Relaxed structures: Fm-3m K2SiF6(110) on F-43m ScPtSb(110)

2 cells of K2SiF6(110) on 3 of ScPtSb(110), with [001] along [1-1-2]; the film is strained by −1.8% and −1.8% in the plane and +1.8% along its normal. The learned potential PET-MAD placed the film on the substrate, for up to three pairs of terminations. DFT then relaxed up to 6 Å on each side of the interface, with the rest of the substrate held and the rest of the film rigid, and the same atoms of each slab alone.

The interface (84 F, 28 K, 30 Pt, 30 Sb, 30 Sc and 14 Si atoms), relaxed in r2SCAN+rVV10:
216
Lattice="4.482 6.3384 0 -8.9639 6.3384 0 0 0 56" pbc="T T F"
Sb -6.72 6.236 6.798
Sb -2.238 6.236 6.798
Sb 2.244 6.236 6.798
Sc -2.238 3.084 7.078
Sc -6.72 9.422 7.078
Sc -2.238 9.422 7.078
Pt 0.001 1.497 7.16
Pt -4.481 7.836 7.16
Pt 0.001 7.836 7.16
Sb -4.482 3.183 9.23
Sb 0 3.183 9.23
Pt -2.244 4.739 9.227
Pt 2.238 4.739 9.227
Sc -4.481 6.318 9.21
Sc 0.001 6.318 9.21
Sb -4.482 9.521 9.23
Pt -2.244 11.078 9.227
Sc -4.481 12.657 9.21
Pt 0 1.585 11.462
Sc -2.241 3.169 11.462
Sc 2.241 3.169 11.462
Sb -6.723 6.338 11.462
Sb -2.241 6.338 11.462
Sb 2.241 6.338 11.462
Pt -4.482 7.923 11.462
Pt 0 7.923 11.462
Sc -2.241 9.508 11.462
Sc 0 0 13.703
Sb -4.482 3.169 13.703
Sb 0 3.169 13.703
Pt -6.723 4.754 13.703
Pt -2.241 4.754 13.703
Pt 2.241 4.754 13.703
Sc -4.482 6.338 13.703
Sc 0 6.338 13.703
Sb -4.482 9.508 13.703
Pt 0 1.585 15.944
Sc -2.241 3.169 15.944
Sc 2.241 3.169 15.944
Sb -6.723 6.338 15.944
Sb -2.241 6.338 15.944
Sb 2.241 6.338 15.944
Pt -4.482 7.923 15.944
Pt 0 7.923 15.944
Sc -2.241 9.508 15.944
Sc 0 0 18.185
Sb -4.482 3.169 18.185
Sb 0 3.169 18.185
Pt -6.723 4.754 18.185
Pt -2.241 4.754 18.185
Pt 2.241 4.754 18.185
Sc -4.482 6.338 18.185
Sc 0 6.338 18.185
Sb -4.482 9.508 18.185
Pt 0 1.585 20.426
Sc -2.241 3.169 20.426
Sc 2.241 3.169 20.426
Sb -6.723 6.338 20.426
Sb -2.241 6.338 20.426
Sb 2.241 6.338 20.426
Pt -4.482 7.923 20.426
Pt 0 7.923 20.426
Sc -2.241 9.508 20.426
Sb -0.009 3.168 22.645
Sc -4.483 12.649 22.635
Pt -6.71 4.753 22.661
Pt -2.245 4.76 22.671
Pt 2.233 4.758 22.65
Sc -4.471 6.33 22.662
Sc -0.011 6.335 22.678
Sb -4.476 9.508 22.664
Sb 0.001 9.492 22.687
Pt -0.007 1.53 24.81
Sc -2.248 3.14 24.916
Sb -6.686 6.379 24.877
Sb -2.24 6.353 24.933
Sb 2.202 6.36 24.882
Pt -4.457 7.883 24.861
Pt -0.017 7.875 24.93
Sc -6.737 9.48 24.878
Sc -2.222 9.511 24.935
Pt 2.194 4.694 26.914
Sc -4.477 12.565 26.916
Pt -2.282 4.65 26.951
Pt -6.634 4.784 26.961
Sb -0.018 2.952 27.201
Sc -0.04 6.153 27.207
Sc -4.445 6.37 27.212
Sb -4.444 9.526 27.156
Sb -0.022 9.389 27.362
F -0.546 5.802 29.337
F -4.013 6.78 29.336
F -5.908 8.267 29.668
F 1.186 4.161 29.814
F -1.024 3.681 30.532
F -3.767 8.934 30.519
K -3.457 4.507 30.641
K -1.323 8.072 30.574
Si -4.795 7.609 30.696
K -5.492 10.921 30.711
K 0.802 1.685 30.789
Si 0.067 4.946 30.755
F -5.748 6.252 30.915
F 1.118 6.225 30.99
F -1.096 5.712 31.703
F -3.639 6.941 31.734
F -5.547 8.394 32.017
F 0.691 4.149 32.132
F 3.394 7.006 32.428
F 0.827 8.761 32.404
F -1.145 10.108 32.399
F -3.645 11.925 32.411
F 0.857 1.311 33.647
K -1.251 3.175 33.621
F -3.667 4.492 33.593
F 3.361 4.906 33.595
K -5.73 6.271 33.64
Si 4.349 6.277 33.622
F -1.121 8.059 33.629
K -3.547 9.352 33.575
Si -0.155 9.443 33.606
K 0.975 6.293 33.668
F 3.375 6.964 34.829
F 0.835 8.774 34.812
F -1.131 10.137 34.806
F -3.651 11.897 34.815
F 0.82 4.002 35.276
F -1.112 5.383 35.278
F -3.662 7.171 35.276
F -5.594 8.552 35.278
K 0.964 1.5 36.484
F -1.118 3.304 36.486
K -3.518 4.67 36.484
Si -0.144 4.693 36.485
K 3.23 4.713 36.486
F 0.83 6.081 36.484
F -5.6 6.474 36.486
Si -4.626 7.862 36.485
K -1.252 7.882 36.486
F -3.652 9.251 36.484
F 0.823 4.002 37.691
F -1.107 5.382 37.696
F -3.659 7.172 37.691
F -5.589 8.551 37.696
F 3.37 6.968 38.122
F 0.82 8.756 38.12
F -1.112 10.137 38.122
F -3.662 11.925 38.12
F 0.83 1.327 39.328
K -1.252 3.128 39.33
F -3.652 4.497 39.328
F 3.364 4.889 39.33
K -5.734 6.297 39.33
K 0.964 6.254 39.328
Si 4.338 6.278 39.329
F -1.118 8.058 39.33
K -3.518 9.423 39.328
Si -0.144 9.447 39.329
F 3.375 6.966 40.54
F 0.823 8.756 40.535
F -1.107 10.136 40.54
F -3.659 11.925 40.535
F 0.82 4.002 40.964
F -1.112 5.383 40.966
F -3.662 7.171 40.964
F -5.594 8.552 40.966
K 0.964 1.5 42.172
F -1.118 3.304 42.174
K -3.518 4.67 42.172
Si -0.144 4.693 42.173
K 3.23 4.713 42.174
F 0.83 6.081 42.172
F -5.6 6.474 42.174
Si -4.626 7.862 42.173
K -1.252 7.882 42.174
F -3.652 9.251 42.172
F 0.823 4.002 43.379
F -1.107 5.382 43.385
F -3.659 7.172 43.379
F -5.589 8.551 43.385
F 3.358 6.971 43.896
F 0.83 8.754 43.893
F -1.124 10.141 43.896
F -3.652 11.923 43.893
F 0.833 1.318 45.087
K -1.231 3.155 45.062
F -3.649 4.487 45.087
F 3.359 4.899 45.091
K 0.941 6.227 45.061
K -5.713 6.324 45.062
Si 4.338 6.278 45.087
F -1.123 8.068 45.091
K -3.541 9.396 45.061
Si -0.144 9.447 45.087
F 3.37 6.966 46.302
F 0.827 8.76 46.298
F -1.112 10.135 46.302
F -3.655 11.929 46.298
F 0.821 4.005 46.716
F -1.116 5.378 46.717
F -3.661 7.174 46.716
F -5.598 8.548 46.717
K 1.006 1.565 47.888
F -1.128 3.308 47.913
K 3.187 4.648 47.879
K -3.476 4.735 47.888
F 0.837 6.078 47.906
F -5.61 6.477 47.913
K -1.295 7.817 47.879
F -3.645 9.248 47.906
Si -0.145 4.693 47.962
Si -4.627 7.863 47.962
F 0.854 3.989 49.099
F -1.141 5.401 49.1
F -3.628 7.158 49.099
F -5.622 8.571 49.1

The strained slab of Fm-3m K2SiF6(110) alone (84 F, 28 K and 14 Si atoms), relaxed in r2SCAN+rVV10:
126
Lattice="4.482 6.3384 0 -8.9639 6.3384 0 0 0 33.6" pbc="T T F"
F 0.862 4.009 7.056
F -1.135 5.422 7.057
F -3.62 7.178 7.056
F -5.616 8.592 7.056
F -1.117 3.329 8.249
Si -0.136 4.715 8.192
F -5.6 6.498 8.248
Si -4.619 7.884 8.191
K 1.019 1.594 8.253
K 3.19 4.665 8.256
K -3.463 4.764 8.254
F 0.844 6.101 8.252
K -1.292 7.834 8.257
F -3.638 9.27 8.251
F 0.835 4.026 9.439
F -1.109 5.402 9.44
F -3.648 7.195 9.438
F -5.591 8.571 9.438
F 3.374 6.988 9.842
F 0.837 8.781 9.843
F -1.108 10.158 9.843
F -3.645 11.95 9.843
F 0.842 1.341 11.054
K -1.224 3.176 11.066
F -3.641 4.511 11.055
F 3.369 4.919 11.053
K -5.705 6.346 11.066
K 0.952 6.253 11.066
Si 4.346 6.3 11.054
F -1.113 8.089 11.053
K -3.531 9.421 11.065
Si -0.136 9.469 11.054
F 3.368 6.991 12.25
F 0.841 8.777 12.251
F -1.114 10.16 12.251
F -3.641 11.946 12.251
F 0.83 4.024 12.747
F -1.102 5.406 12.749
F -3.652 7.194 12.747
F -5.584 8.575 12.749
K 0.974 1.523 13.956
F -1.108 3.327 13.957
K -3.508 4.692 13.956
Si -0.135 4.716 13.956
K 3.24 4.735 13.957
F 0.84 6.104 13.955
F -5.59 6.496 13.957
Si -4.616 7.885 13.956
K -1.242 7.904 13.957
F -3.642 9.273 13.955
F 0.833 4.025 15.162
F -1.098 5.404 15.168
F -3.649 7.194 15.162
F -5.58 8.573 15.168
F 3.38 6.99 15.593
F 0.83 8.778 15.591
F -1.102 10.159 15.593
F -3.652 11.947 15.591
F 0.84 1.35 16.799
K -1.242 3.15 16.801
F -3.642 4.519 16.799
F 3.374 4.911 16.802
K -5.724 6.32 16.801
K 0.974 6.277 16.8
Si 4.348 6.3 16.8
F -1.108 8.081 16.802
K -3.508 9.446 16.8
Si -0.134 9.47 16.8
F 3.384 6.989 18.012
F 0.833 8.779 18.007
F -1.098 10.158 18.012
F -3.649 11.948 18.007
F 0.83 4.024 18.435
F -1.102 5.406 18.438
F -3.652 7.194 18.435
F -5.584 8.575 18.438
K 0.974 1.523 19.644
F -1.108 3.327 19.646
K -3.508 4.692 19.644
Si -0.135 4.716 19.645
K 3.24 4.735 19.645
F 0.84 6.104 19.644
F -5.59 6.496 19.646
Si -4.616 7.885 19.645
K -1.242 7.904 19.645
F -3.642 9.273 19.644
F 0.833 4.025 20.851
F -1.098 5.404 20.856
F -3.649 7.194 20.851
F -5.58 8.573 20.856
F 3.368 6.994 21.367
F 0.84 8.776 21.364
F -1.114 10.163 21.367
F -3.642 11.945 21.364
K -1.222 3.177 22.534
K 0.951 6.249 22.532
K -5.703 6.346 22.534
K -3.531 9.419 22.532
F 0.843 1.34 22.559
F -3.639 4.51 22.559
F 3.369 4.921 22.563
Si 4.348 6.301 22.558
F -1.113 8.091 22.563
Si -0.134 9.47 22.558
F 3.38 6.988 23.774
F 0.837 8.782 23.77
F -1.102 10.158 23.774
F -3.645 11.951 23.77
F 0.831 4.027 24.187
F -1.106 5.401 24.189
F -3.651 7.196 24.187
F -5.588 8.57 24.189
K 1.016 1.588 25.359
F -1.118 3.33 25.384
Si -0.136 4.716 25.433
K 3.196 4.67 25.351
K -3.466 4.757 25.359
F 0.847 6.101 25.377
F -5.6 6.499 25.384
K -1.285 7.84 25.351
Si -4.618 7.885 25.433
F -3.635 9.27 25.377
F 0.863 4.011 26.571
F -1.131 5.424 26.572
F -3.619 7.18 26.571
F -5.613 8.593 26.572
